Relaxed structures: bilayer NbOsSe4

The layers stand free in vacuum.

One layer alone (2 Nb, 2 Os and 8 Se atoms), relaxed in r2SCAN+rVV10:
12
Lattice="3.5118 0 0 0 11.7028 0 0 0 25.92" pbc="T T F"
Se 0 3.775 14.276
Se 0 9.408 14.32
Se 1.756 0.766 14.633
Se 1.756 6.643 14.77
Nb 1.756 3.143 16.033
Os 1.756 8.885 15.999
Os 0 5.426 16.145
Nb 0 11.168 16.111
Se 0 7.668 17.375
Se 0 1.842 17.512
Se 1.756 4.903 17.825
Se 1.756 10.536 17.868
